Relaxed structures from a DFT study of hexafluorobutadiene adsorbed on α-cristobalite SiO2(101) with 4.9 Si-CH3 per nm²

They can include metastable forms and reference structures, such as a clean host or a free molecule. Learned potentials proposed many of the starting structures, and made any amorphous part.

A slab (C12F6H32O56Si32), relaxed in r2SCAN+rVV10 with the first 40 atoms held:
138
Lattice="12.8567 0 0 -2.0524 12.6918 0 0 0 30" pbc="T T F"
H 7.08 2.814 5
H 3.353 5.987 5
H -0.375 9.16 5
H 8.755 12.333 5
H 1.73 0.184 5.474
H 10.859 3.357 5.474
H 7.132 6.53 5.474
H 3.405 9.703 5.474
O 5.86 1.102 6.332
O 2.133 4.275 6.332
O 11.262 7.448 6.332
O 7.535 10.621 6.332
Si 6.589 2.542 6.355
Si 2.862 5.715 6.355
Si -0.866 8.888 6.355
Si 8.264 12.061 6.355
Si 2.254 0.294 6.843
O 9.267 0.518 6.773
Si 11.383 3.467 6.843
O 5.539 3.691 6.773
Si 7.656 6.64 6.843
O 1.812 6.864 6.773
Si 3.929 9.813 6.843
O 10.941 10.037 6.773
O 0 2.816 6.898
O 9.129 5.989 6.898
O 5.402 9.162 6.898
O 1.675 12.335 6.898
Si 5.232 0.017 7.345
O 2.383 1.84 7.29
Si 1.505 3.19 7.345
O 11.512 5.013 7.29
Si 10.634 6.363 7.345
O 7.785 8.186 7.29
Si 6.907 9.536 7.345
O 4.058 11.358 7.29
O 7.806 2.577 7.414
O 4.078 5.75 7.414
O 0.351 8.923 7.414
O 9.48 12.096 7.414
Si 9.103 1.719 7.842
Si 5.375 4.893 7.84
Si 1.65 8.066 7.844
Si 10.777 11.239 7.84
O 10.408 2.672 7.866
O 6.68 5.845 7.865
O 2.954 9.02 7.864
O -0.774 12.191 7.865
O 5.268 0.633 8.842
O 1.549 3.803 8.842
O 10.675 6.976 8.842
O 6.957 10.162 8.837
O 8.889 1.123 9.323
O 5.158 4.289 9.317
O 1.454 7.474 9.329
O 10.559 10.638 9.317
Si 4.735 0.368 10.342
Si 1.011 3.541 10.34
Si 10.136 6.705 10.339
O 5.649 8.456 10.319
Si 6.411 9.88 10.328
O 0.254 2.117 10.372
O 9.382 5.278 10.362
O 1.928 11.634 10.371
O 11 0.592 10.825
Si 9.537 1.271 10.794
O 3.71 1.536 10.775
O 7.271 3.757 10.817
Si 5.811 4.447 10.783
O -0.02 4.713 10.752
Si 2.083 7.627 10.809
O 9.102 7.871 10.76
O -0.185 10.108 10.816
Si -1.648 10.791 10.785
O 5.378 11.043 10.759
O 3.547 6.948 10.871
O 9.687 2.822 11.233
O 5.976 6.002 11.199
O 2.233 9.18 11.247
O -1.49 12.344 11.215
Si 12.491 0.98 11.348
Si 8.757 4.152 11.346
Si 5.056 7.336 11.332
O 5.953 0.396 11.41
O 2.221 3.574 11.415
O 11.342 6.738 11.418
O 7.612 9.898 11.415
Si 1.298 10.506 11.352
O 8.568 0.516 11.842
O 4.84 3.713 11.841
O 1.095 6.883 11.843
Si 8.941 9.066 11.85
O 10.233 10.048 11.833
Si 5.215 12.238 11.848
Si 3.543 2.737 11.859
Si -0.192 5.897 11.853
C 12.413 1.535 13.106
C 8.664 4.729 13.096
C 5.08 7.945 13.076
C 1.184 11.086 13.098
H 11.584 2.234 13.235
H 7.828 5.423 13.206
H 0.416 11.859 13.171
H 4.171 8.516 13.274
H 5.933 8.594 13.275
H 0.468 2.036 13.432
H 9.568 5.243 13.423
H 2.117 11.506 13.475
C 3.376 2.118 13.585
H 11.652 4.52 13.626
C -0.378 5.226 13.557
C 8.787 8.432 13.572
H 4.235 10.837 13.618
C 5.022 11.589 13.563
H 2.572 1.391 13.695
H 7.99 7.696 13.678
H 0.887 10.26 13.748
H 12.237 0.681 13.764
H 8.487 3.884 13.766
H 0.536 4.705 13.849
H 5.117 7.109 13.777
H 4.307 1.639 13.896
H 9.726 7.958 13.87
H 5.953 11.126 13.896
F 2.78 5.926 14.128
H 3.183 2.95 14.265
H -0.55 6.032 14.274
H 8.592 9.252 14.267
H 4.778 12.395 14.259
F 1.008 7.997 15.088
C 2.885 6.553 15.318
C 2.307 7.864 15.43
C 2.953 8.946 15.866
F 4.141 4.768 16.134
F 2.387 10.111 16.055
F 4.225 8.961 16.184
C 3.542 5.922 16.291
F 3.692 6.391 17.506

A slab (C12F6H32O56Si32), relaxed in r2SCAN+rVV10 with the first 40 atoms held:
138
Lattice="12.8567 0 0 -2.0524 12.6918 0 0 0 30" pbc="T T F"
H 7.08 2.814 5
H 3.353 5.987 5
H -0.375 9.16 5
H 8.755 12.333 5
H 1.73 0.184 5.474
H 10.859 3.357 5.474
H 7.132 6.53 5.474
H 3.405 9.703 5.474
O 5.86 1.102 6.332
O 2.133 4.275 6.332
O 11.262 7.448 6.332
O 7.535 10.621 6.332
Si 6.589 2.542 6.355
Si 2.862 5.715 6.355
Si -0.866 8.888 6.355
Si 8.264 12.061 6.355
Si 2.254 0.294 6.843
O 9.267 0.518 6.773
Si 11.383 3.467 6.843
O 5.539 3.691 6.773
Si 7.656 6.64 6.843
O 1.812 6.864 6.773
Si 3.929 9.813 6.843
O 10.941 10.037 6.773
O 0 2.816 6.898
O 9.129 5.989 6.898
O 5.402 9.162 6.898
O 1.675 12.335 6.898
Si 5.232 0.017 7.345
O 2.383 1.84 7.29
Si 1.505 3.19 7.345
O 11.512 5.013 7.29
Si 10.634 6.363 7.345
O 7.785 8.186 7.29
Si 6.907 9.536 7.345
O 4.058 11.358 7.29
O 7.806 2.577 7.414
O 4.078 5.75 7.414
O 0.351 8.923 7.414
O 9.48 12.096 7.414
Si 9.103 1.719 7.84
Si 5.376 4.894 7.841
Si 1.648 8.066 7.841
Si 10.777 11.239 7.841
O 10.408 2.672 7.866
O 6.681 5.846 7.865
O 2.954 9.018 7.865
O -0.774 12.191 7.865
O 5.274 0.633 8.842
O 1.548 3.804 8.843
O 10.682 6.981 8.84
O 6.946 10.15 8.843
O 8.891 1.115 9.319
O 5.166 4.297 9.321
O 1.435 7.465 9.32
O 10.566 10.638 9.322
Si 4.745 0.349 10.34
Si 1.019 3.522 10.341
O 9.4 5.272 10.349
Si 10.152 6.7 10.337
Si 6.422 9.87 10.344
O 0.267 2.094 10.356
O 5.683 8.437 10.369
O 1.952 11.607 10.353
O 11.008 0.58 10.816
Si 9.546 1.262 10.786
O 3.7 1.497 10.778
O 7.283 3.758 10.813
Si 5.816 4.435 10.791
O -0.018 4.681 10.775
O 3.557 6.93 10.808
Si 2.092 7.607 10.788
O 9.116 7.859 10.769
O -0.171 10.103 10.814
Si -1.634 10.783 10.789
O 5.386 11.027 10.783
O 9.702 2.815 11.216
O 5.967 5.982 11.244
O 2.243 9.157 11.23
O -1.484 12.333 11.229
Si 12.497 0.971 11.343
Si 8.774 4.144 11.331
Si 1.318 10.489 11.342
O 5.96 0.384 11.41
O 2.23 3.549 11.415
O 11.363 6.728 11.412
Si 5.041 7.316 11.351
O 7.642 9.909 11.41
O 8.577 0.515 11.837
O 4.851 3.667 11.825
O 1.126 6.852 11.836
O 10.258 10.027 11.84
Si 3.548 2.704 11.858
Si -0.176 5.884 11.856
Si 8.956 9.06 11.851
Si 5.225 12.235 11.859
C 12.413 1.549 13.093
C 8.7 4.716 13.084
C 4.93 7.899 13.095
C 1.234 11.072 13.091
H 11.594 2.263 13.203
H 7.854 5.394 13.212
H 4.18 8.689 13.166
H 0.406 11.775 13.202
H 0.474 2.041 13.419
H 9.603 5.239 13.4
H 2.145 11.578 13.412
H 5.871 8.299 13.477
C 3.388 2.088 13.586
C -0.348 5.26 13.581
H 7.975 7.677 13.634
C 8.773 8.418 13.568
C 5.058 11.623 13.588
H 2.587 1.358 13.7
H 8.553 3.859 13.747
H 11.705 4.532 13.682
H 4.616 7.081 13.746
H 4.242 10.911 13.705
H 12.218 0.708 13.761
H 1.053 10.23 13.763
H 4.324 1.613 13.89
H 0.582 4.779 13.891
H 9.704 7.942 13.886
H 5.982 11.125 13.892
H 3.2 2.919 14.269
H -0.543 6.085 14.27
H 8.551 9.229 14.266
H 4.886 12.457 14.272
F 5.438 4.728 14.546
F 6.608 2.519 15.542
C 6.258 4.822 15.612
C 6.783 3.695 16.092
F 8.853 6.037 16.094
C 6.52 6.145 16.106
C 7.728 6.665 16.329
F 5.444 6.921 16.357
F 7.925 7.853 16.841
F 7.566 3.636 17.143

A slab (C12F6H32O56Si32), relaxed in r2SCAN+rVV10 with the first 40 atoms held:
138
Lattice="12.8567 0 0 -2.0524 12.6918 0 0 0 30" pbc="T T F"
H 7.08 2.814 5
H 3.353 5.987 5
H -0.375 9.16 5
H 8.755 12.333 5
H 1.73 0.184 5.474
H 10.859 3.357 5.474
H 7.132 6.53 5.474
H 3.405 9.703 5.474
O 5.86 1.102 6.332
O 2.133 4.275 6.332
O 11.262 7.448 6.332
O 7.535 10.621 6.332
Si 6.589 2.542 6.355
Si 2.862 5.715 6.355
Si -0.866 8.888 6.355
Si 8.264 12.061 6.355
Si 2.254 0.294 6.843
O 9.267 0.518 6.773
Si 11.383 3.467 6.843
O 5.539 3.691 6.773
Si 7.656 6.64 6.843
O 1.812 6.864 6.773
Si 3.929 9.813 6.843
O 10.941 10.037 6.773
O 0 2.816 6.898
O 9.129 5.989 6.898
O 5.402 9.162 6.898
O 1.675 12.335 6.898
Si 5.232 0.017 7.345
O 2.383 1.84 7.29
Si 1.505 3.19 7.345
O 11.512 5.013 7.29
Si 10.634 6.363 7.345
O 7.785 8.186 7.29
Si 6.907 9.536 7.345
O 4.058 11.358 7.29
O 7.806 2.577 7.414
O 4.078 5.75 7.414
O 0.351 8.923 7.414
O 9.48 12.096 7.414
Si 9.104 1.719 7.843
Si 5.376 4.893 7.841
Si 1.648 8.066 7.841
Si 10.777 11.239 7.841
O 10.408 2.674 7.865
O 6.68 5.846 7.865
O 2.954 9.018 7.865
O -0.773 12.19 7.865
O 5.271 0.631 8.842
O 1.548 3.814 8.838
O 10.67 6.975 8.843
O 6.949 10.15 8.841
O 8.905 1.12 9.325
O 5.164 4.292 9.321
O 1.436 7.47 9.323
O 10.559 10.643 9.321
Si 4.734 0.36 10.339
O 0.261 2.098 10.332
Si 1.007 3.53 10.33
Si 10.134 6.706 10.341
Si 6.412 9.881 10.338
O 9.378 5.281 10.373
O 5.657 8.456 10.367
O 1.935 11.623 10.368
Si 9.543 1.274 10.802
O 3.699 1.523 10.763
O 7.271 3.758 10.832
Si 5.809 4.442 10.792
O -0.031 4.688 10.766
O 3.545 6.937 10.829
Si 2.081 7.616 10.795
O 9.101 7.871 10.764
O -0.182 10.107 10.812
Si -1.646 10.788 10.79
O 5.379 11.049 10.755
O 11.007 0.599 10.857
O 9.694 2.827 11.231
O 5.964 5.994 11.224
O 2.231 9.166 11.238
O -1.491 12.338 11.231
Si 12.507 0.988 11.348
Si 5.036 7.324 11.349
Si 1.302 10.496 11.348
O 5.946 0.398 11.413
O 2.215 3.561 11.409
Si 8.759 4.15 11.357
O 11.349 6.737 11.411
O 7.623 9.914 11.411
O 8.559 0.528 11.839
O 4.832 3.695 11.837
O 1.109 6.859 11.837
O 10.249 10.026 11.836
Si 5.213 12.243 11.845
Si 3.535 2.72 11.85
Si -0.192 5.889 11.851
Si 8.941 9.069 11.851
C 12.522 1.614 13.09
C 8.68 4.705 13.116
C 4.962 7.889 13.104
C 1.198 11.072 13.099
H 0.399 2.409 13.228
H 4.155 8.614 13.223
H 0.368 11.774 13.201
H 7.821 5.363 13.259
H 11.543 2.012 13.365
H 9.573 5.248 13.428
H 5.888 8.361 13.435
H 2.104 11.576 13.437
C 3.356 2.086 13.569
C -0.374 5.261 13.572
H 8.018 7.613 13.613
C 8.753 8.416 13.566
H 4.187 10.894 13.637
C 5.026 11.584 13.555
F 8.622 11.854 13.614
H 2.529 1.383 13.665
H 11.71 4.496 13.654
H -0.091 0.812 13.788
H 8.556 3.842 13.775
H 4.754 7.043 13.764
H 1.006 10.227 13.765
H 5.932 11.043 13.838
H 4.273 1.575 13.872
H 0.569 4.825 13.909
H 9.707 8.018 13.918
H 3.186 2.91 14.266
H -0.625 6.077 14.253
H 8.438 9.202 14.255
H 4.876 12.398 14.268
F 10.736 10.808 14.923
C 8.716 11.972 14.953
F 9.326 1.154 15.099
C 9.795 11.465 15.551
C 7.631 12.649 15.609
C 6.943 12.181 16.649
F 10.026 11.55 16.84
F 7.152 11.008 17.197
F 8.041 0.152 17.252

A slab (C12F6H32O56Si32), relaxed in r2SCAN+rVV10 with the first 40 atoms held:
138
Lattice="12.8567 0 0 -2.0524 12.6918 0 0 0 30" pbc="T T F"
H 7.08 2.814 5
H 3.353 5.987 5
H -0.375 9.16 5
H 8.755 12.333 5
H 1.73 0.184 5.474
H 10.859 3.357 5.474
H 7.132 6.53 5.474
H 3.405 9.703 5.474
O 5.86 1.102 6.332
O 2.133 4.275 6.332
O 11.262 7.448 6.332
O 7.535 10.621 6.332
Si 6.589 2.542 6.355
Si 2.862 5.715 6.355
Si -0.866 8.888 6.355
Si 8.264 12.061 6.355
Si 2.254 0.294 6.843
O 9.267 0.518 6.773
Si 11.383 3.467 6.843
O 5.539 3.691 6.773
Si 7.656 6.64 6.843
O 1.812 6.864 6.773
Si 3.929 9.813 6.843
O 10.941 10.037 6.773
O 0 2.816 6.898
O 9.129 5.989 6.898
O 5.402 9.162 6.898
O 1.675 12.335 6.898
Si 5.232 0.017 7.345
O 2.383 1.84 7.29
Si 1.505 3.19 7.345
O 11.512 5.013 7.29
Si 10.634 6.363 7.345
O 7.785 8.186 7.29
Si 6.907 9.536 7.345
O 4.058 11.358 7.29
O 7.806 2.577 7.414
O 4.078 5.75 7.414
O 0.351 8.923 7.414
O 9.48 12.096 7.414
Si 9.103 1.719 7.841
Si 5.375 4.893 7.84
Si 1.649 8.066 7.841
Si 10.777 11.239 7.841
O 10.408 2.672 7.866
O 6.68 5.846 7.865
O 2.954 9.019 7.865
O -0.774 12.191 7.865
O 5.272 0.63 8.843
O 1.546 3.806 8.842
O 10.677 6.977 8.843
O 6.956 10.155 8.84
O 8.891 1.119 9.322
O 5.164 4.288 9.319
O 1.439 7.47 9.321
O 10.565 10.638 9.321
Si 4.747 0.352 10.344
Si 1.017 3.523 10.34
Si 10.148 6.695 10.341
O 5.671 8.445 10.345
Si 6.424 9.873 10.336
O 0.276 2.09 10.355
O 9.396 5.268 10.356
O 1.952 11.612 10.37
O 11.011 0.584 10.815
Si 9.547 1.264 10.789
O 3.712 1.511 10.781
O 7.281 3.753 10.817
Si 5.818 4.436 10.786
O -0.027 4.673 10.778
O 3.555 6.932 10.816
Si 2.089 7.609 10.791
O 9.111 7.854 10.775
O -0.172 10.102 10.811
Si -1.637 10.781 10.788
O 5.387 11.032 10.768
O 9.697 2.814 11.229
O 5.975 5.989 11.215
O 2.239 9.157 11.242
O -1.485 12.33 11.23
Si 12.5 0.971 11.343
Si 8.769 4.144 11.343
Si 5.047 7.319 11.329
O 5.966 0.389 11.411
O 2.232 3.558 11.411
O 11.359 6.723 11.415
O 7.632 9.899 11.413
Si 1.313 10.489 11.351
O 8.583 0.508 11.84
O 4.849 3.69 11.837
O 1.122 6.843 11.826
O 10.252 10.027 11.836
Si 3.55 2.718 11.859
Si -0.179 5.879 11.858
Si 8.953 9.057 11.856
Si 5.228 12.233 11.85
C 12.414 1.553 13.091
C 8.686 4.722 13.093
C 4.978 7.893 13.082
C 1.204 11.071 13.097
H 11.588 2.259 13.201
H 7.866 5.434 13.204
H 4.129 8.568 13.213
H 0.448 11.855 13.17
H 0.47 2.055 13.415
H 9.603 5.216 13.418
H 5.88 8.421 13.392
H 2.143 11.477 13.475
C 3.383 2.103 13.586
C -0.338 5.262 13.586
C 8.782 8.433 13.581
H 4.249 10.85 13.635
C 5.047 11.59 13.568
H 2.569 1.388 13.701
H 11.716 4.534 13.701
H 4.838 7.038 13.748
H 7.979 7.704 13.683
H 0.898 10.25 13.748
H 12.229 0.712 13.763
H 8.493 3.881 13.762
H 4.308 1.608 13.891
H 0.597 4.785 13.888
H 9.713 7.953 13.89
H 5.978 11.114 13.885
H 3.206 2.935 14.272
H -0.523 6.093 14.27
H 8.586 9.258 14.27
H 4.827 12.401 14.266
F 1.721 7.904 14.553
F 2.87 5.684 15.551
C 2.545 7.991 15.618
C 3.059 6.86 16.098
F 5.151 9.185 16.089
C 2.819 9.312 16.11
C 4.032 9.822 16.328
F 1.75 10.096 16.365
F 4.24 11.009 16.839
F 3.844 6.794 17.147

A slab (C12F6H32O56Si32), relaxed in r2SCAN+rVV10 with the first 40 atoms held:
138
Lattice="12.8567 0 0 -2.0524 12.6918 0 0 0 30" pbc="T T F"
H 7.08 2.814 5
H 3.353 5.987 5
H -0.375 9.16 5
H 8.755 12.333 5
H 1.73 0.184 5.474
H 10.859 3.357 5.474
H 7.132 6.53 5.474
H 3.405 9.703 5.474
O 5.86 1.102 6.332
O 2.133 4.275 6.332
O 11.262 7.448 6.332
O 7.535 10.621 6.332
Si 6.589 2.542 6.355
Si 2.862 5.715 6.355
Si -0.866 8.888 6.355
Si 8.264 12.061 6.355
Si 2.254 0.294 6.843
O 9.267 0.518 6.773
Si 11.383 3.467 6.843
O 5.539 3.691 6.773
Si 7.656 6.64 6.843
O 1.812 6.864 6.773
Si 3.929 9.813 6.843
O 10.941 10.037 6.773
O 0 2.816 6.898
O 9.129 5.989 6.898
O 5.402 9.162 6.898
O 1.675 12.335 6.898
Si 5.232 0.017 7.345
O 2.383 1.84 7.29
Si 1.505 3.19 7.345
O 11.512 5.013 7.29
Si 10.634 6.363 7.345
O 7.785 8.186 7.29
Si 6.907 9.536 7.345
O 4.058 11.358 7.29
O 7.806 2.577 7.414
O 4.078 5.75 7.414
O 0.351 8.923 7.414
O 9.48 12.096 7.414
Si 9.105 1.723 7.828
Si 5.374 4.89 7.837
Si 1.649 8.063 7.837
Si 10.778 11.241 7.837
O 10.408 2.676 7.863
O 6.678 5.846 7.862
O 2.949 9.024 7.868
O -0.771 12.19 7.865
O 1.564 3.846 8.822
O 10.711 6.997 8.829
O 6.918 10.163 8.848
O 5.237 0.548 8.885
O 8.903 1.107 9.295
O 5.176 4.246 9.299
O 1.463 7.424 9.307
O 10.574 10.645 9.318
Si 1.115 3.536 10.34
O 9.443 5.29 10.335
Si 10.204 6.707 10.332
Si 4.841 0.364 10.447
O 0.467 2.064 10.355
O 5.675 8.479 10.39
Si 6.443 9.897 10.376
O 11.136 0.627 10.637
Si 9.664 1.284 10.703
O 7.361 3.721 10.718
Si 5.904 4.419 10.73
O 2.045 11.627 10.661
O 0.008 4.611 10.822
O 3.624 6.893 10.793
Si 2.146 7.528 10.763
O 9.179 7.865 10.773
O -0.141 10.112 10.764
Si -1.615 10.792 10.776
O 3.817 1.534 10.876
O 5.45 11.046 10.923
O 9.812 2.84 11.12
O 6.091 5.986 11.076
O 2.246 9.079 11.22
O -1.424 12.323 11.244
Si 12.58 0.98 11.296
Si 8.834 4.126 11.28
Si 5.125 7.27 11.313
O 6.127 0.467 11.421
O 2.365 3.645 11.356
O 11.434 6.719 11.385
O 7.691 9.892 11.405
Si 1.325 10.389 11.378
O 8.773 0.532 11.797
O 4.972 3.729 11.847
O 1.202 6.763 11.822
O 10.284 10.047 11.831
Si 3.645 2.791 11.894
Si -0.14 5.846 11.866
Si 9.001 9.055 11.862
Si 5.378 12.324 11.939
C 12.345 1.585 13.019
H 11.673 2.445 13.001
C 8.712 4.639 13.049
C 5.131 7.666 13.108
H 7.837 5.278 13.189
H 4.529 8.545 13.322
C 1.084 10.767 13.27
H 9.587 5.194 13.39
F 1.236 12.155 13.367
H 0.419 1.889 13.499
H 6.144 7.861 13.462
F -0.6 9.113 13.533
F 3.353 10.291 13.478
H 11.881 0.813 13.637
C -0.331 5.301 13.614
H 8.195 7.526 13.615
C 8.849 8.396 13.574
C 3.405 2.338 13.658
H 8.589 3.763 13.69
H 4.733 6.82 13.674
H 1.866 8.06 13.749
H 2.543 1.695 13.822
H 11.69 4.617 13.758
C -0.259 10.393 13.798
C 5.375 11.995 13.761
H 0.578 4.794 13.945
H 9.835 8.091 13.93
H 4.283 1.814 14.041
H 5.625 10.961 13.998
H 3.276 3.252 14.245
C 2.17 10.151 14.167
H 4.427 12.224 14.242
H 6.148 12.633 14.192
H -0.487 6.169 14.259
H 8.464 9.152 14.261
C -1.107 11.127 14.508
C 2.005 8.723 14.601
F 10.573 10.689 14.902
F -0.9 12.363 14.893
H 2.906 8.441 15.143
H 1.148 8.638 15.266
F 2.296 10.937 15.283

A slab (C8H32O56Si32), relaxed in r2SCAN+rVV10 with the first 40 atoms held:
128
Lattice="12.8567 0 0 -2.0524 12.6918 0 0 0 26" pbc="T T F"
H 7.08 2.814 5
H 3.353 5.987 5
H -0.375 9.16 5
H 8.755 12.333 5
H 1.73 0.184 5.474
H 10.859 3.357 5.474
H 7.132 6.53 5.474
H 3.405 9.703 5.474
O 5.86 1.102 6.332
O 2.133 4.275 6.332
O 11.262 7.448 6.332
O 7.535 10.621 6.332
Si 6.589 2.542 6.355
Si 2.862 5.715 6.355
Si -0.866 8.888 6.355
Si 8.264 12.061 6.355
Si 2.254 0.294 6.843
O 9.267 0.518 6.773
Si 11.383 3.467 6.843
O 5.539 3.691 6.773
Si 7.656 6.64 6.843
O 1.812 6.864 6.773
Si 3.929 9.813 6.843
O 10.941 10.037 6.773
O 0 2.816 6.898
O 9.129 5.989 6.898
O 5.402 9.162 6.898
O 1.675 12.335 6.898
Si 5.232 0.017 7.345
O 2.383 1.84 7.29
Si 1.505 3.19 7.345
O 11.512 5.013 7.29
Si 10.634 6.363 7.345
O 7.785 8.186 7.29
Si 6.907 9.536 7.345
O 4.058 11.358 7.29
O 7.806 2.577 7.414
O 4.078 5.75 7.414
O 0.351 8.923 7.414
O 9.48 12.096 7.414
Si 9.103 1.72 7.841
Si 5.375 4.893 7.841
Si 1.649 8.066 7.841
Si 10.778 11.239 7.841
O 10.408 2.672 7.865
O 6.68 5.846 7.865
O 2.953 9.018 7.865
O -0.774 12.191 7.865
O 5.275 0.632 8.842
O 1.548 3.807 8.841
O 10.678 6.979 8.841
O 6.951 10.152 8.841
O 8.891 1.12 9.321
O 5.164 4.293 9.321
O 1.438 7.467 9.322
O 10.566 10.642 9.322
Si 4.744 0.364 10.341
Si 1.016 3.535 10.34
Si 10.145 6.709 10.34
Si 6.418 9.883 10.34
O 0.264 2.108 10.363
O 9.389 5.284 10.365
O 5.662 8.458 10.366
O 1.937 11.63 10.37
O 11.006 0.591 10.82
Si 9.543 1.274 10.789
O 3.712 1.53 10.765
O 7.278 3.763 10.822
Si 5.816 4.447 10.789
O -0.018 4.699 10.768
O 3.552 6.936 10.824
Si 2.089 7.618 10.79
O 9.113 7.876 10.763
O -0.177 10.11 10.822
Si -1.639 10.792 10.791
O 5.387 11.05 10.764
O 9.698 2.826 11.22
O 5.972 5.999 11.219
O 2.242 9.17 11.224
O -1.486 12.343 11.227
Si 12.494 0.981 11.346
Si 8.767 4.153 11.346
Si 5.041 7.326 11.347
Si 1.312 10.498 11.349
O 5.957 0.397 11.413
O 2.228 3.568 11.414
O 11.357 6.74 11.413
O 7.63 9.914 11.413
O 8.573 0.528 11.841
O 4.845 3.701 11.84
O 1.118 6.87 11.839
O 10.247 10.044 11.841
Si 3.548 2.726 11.854
Si -0.18 5.897 11.854
Si 8.949 9.07 11.853
Si 5.223 12.245 11.853
C 12.41 1.556 13.097
C 8.689 4.72 13.101
C 4.966 7.889 13.104
C 1.229 11.063 13.103
H 11.601 2.282 13.204
H 7.84 5.394 13.232
H 4.115 8.559 13.239
H 0.411 11.776 13.22
H 0.475 2.033 13.431
H 9.588 5.252 13.413
H 5.864 8.424 13.413
H 2.147 11.549 13.435
C 3.382 2.089 13.573
C -0.35 5.265 13.575
C 8.776 8.427 13.57
C 5.052 11.605 13.571
H 2.583 1.355 13.67
H 11.691 4.55 13.678
H 7.978 7.691 13.657
H 4.266 10.854 13.656
H 12.197 0.716 13.763
H 8.546 3.867 13.769
H 4.829 7.034 13.77
H 1.032 10.216 13.764
H 4.316 1.61 13.877
H 0.574 4.765 13.875
H 9.709 7.95 13.878
H 5.991 11.144 13.886
H 3.183 2.906 14.27
H -0.525 6.088 14.271
H 8.57 9.241 14.268
H 4.828 12.417 14.266

A slab (C8H32O56Si32), relaxed in r2SCAN+rVV10 with the first 40 atoms held:
128
Lattice="12.8567 0 0 -2.0524 12.6918 0 0 0 26" pbc="T T F"
H 7.08 2.814 5
H 3.353 5.987 5
H -0.375 9.16 5
H 8.755 12.333 5
H 1.73 0.184 5.474
H 10.859 3.357 5.474
H 7.132 6.53 5.474
H 3.405 9.703 5.474
O 5.86 1.102 6.332
O 2.133 4.275 6.332
O 11.262 7.448 6.332
O 7.535 10.621 6.332
Si 6.589 2.542 6.355
Si 2.862 5.715 6.355
Si -0.866 8.888 6.355
Si 8.264 12.061 6.355
Si 2.254 0.294 6.843
O 9.267 0.518 6.773
Si 11.383 3.467 6.843
O 5.539 3.691 6.773
Si 7.656 6.64 6.843
O 1.812 6.864 6.773
Si 3.929 9.813 6.843
O 10.941 10.037 6.773
O 0 2.816 6.898
O 9.129 5.989 6.898
O 5.402 9.162 6.898
O 1.675 12.335 6.898
Si 5.232 0.017 7.345
O 2.383 1.84 7.29
Si 1.505 3.19 7.345
O 11.512 5.013 7.29
Si 10.634 6.363 7.345
O 7.785 8.186 7.29
Si 6.907 9.536 7.345
O 4.058 11.358 7.29
O 7.806 2.577 7.414
O 4.078 5.75 7.414
O 0.351 8.923 7.414
O 9.48 12.096 7.414
Si 9.103 1.72 7.841
Si 5.375 4.893 7.841
Si 1.648 8.066 7.841
Si 10.778 11.239 7.841
O 10.408 2.672 7.865
O 6.68 5.846 7.865
O 2.954 9.018 7.865
O -0.774 12.191 7.865
O 5.276 0.632 8.842
O 1.549 3.805 8.842
O 10.678 6.978 8.842
O 6.951 10.151 8.842
O 8.892 1.121 9.322
O 5.164 4.294 9.322
O 1.437 7.467 9.322
O 10.566 10.64 9.321
Si 4.743 0.364 10.341
Si 1.016 3.538 10.34
Si 10.145 6.71 10.341
Si 6.418 9.883 10.341
O 0.26 2.112 10.367
O 9.389 5.286 10.367
O 5.663 8.458 10.367
O 1.935 11.631 10.368
O 11.005 0.591 10.822
Si 9.543 1.274 10.79
O 3.712 1.532 10.764
O 7.278 3.764 10.821
Si 5.816 4.447 10.79
O -0.015 4.705 10.764
O 3.551 6.937 10.822
Si 2.088 7.62 10.79
O 9.114 7.878 10.764
O -0.177 10.11 10.821
Si -1.639 10.793 10.789
O 5.387 11.05 10.764
O 9.698 2.827 11.221
O 5.971 5.999 11.221
O 2.243 9.172 11.221
O -1.483 12.345 11.221
Si 12.495 0.981 11.347
Si 8.767 4.154 11.347
Si 5.04 7.327 11.347
Si 1.312 10.499 11.347
O 5.955 0.396 11.415
O 2.228 3.569 11.414
O 11.357 6.742 11.414
O 7.63 9.915 11.415
O 8.572 0.528 11.841
O 4.845 3.702 11.841
O 1.118 6.874 11.841
O 10.247 10.048 11.841
Si 3.548 2.726 11.853
Si -0.179 5.899 11.853
Si 8.95 9.073 11.854
Si 5.223 12.245 11.853
C 12.413 1.546 13.101
C 8.684 4.719 13.102
C 4.958 7.892 13.101
C 1.229 11.065 13.102
H 11.589 2.253 13.22
H 7.854 5.417 13.223
H 4.136 8.602 13.219
H 0.399 11.764 13.222
H 0.471 2.042 13.429
H 9.594 5.224 13.426
H 5.873 8.385 13.43
H 2.139 11.569 13.427
C 3.381 2.087 13.572
C -0.348 5.26 13.572
C 8.783 8.433 13.572
C 5.055 11.606 13.572
H 2.582 1.352 13.666
H 11.704 4.531 13.667
H 7.985 7.698 13.667
H 4.25 10.879 13.669
H 12.225 0.699 13.764
H 8.508 3.87 13.766
H 4.767 7.045 13.764
H 1.051 10.216 13.765
H 4.314 1.608 13.877
H 0.583 4.774 13.874
H 9.717 7.955 13.877
H 5.985 11.118 13.873
H 3.18 2.903 14.269
H -0.541 6.077 14.27
H 8.583 9.249 14.27
H 4.865 12.424 14.271
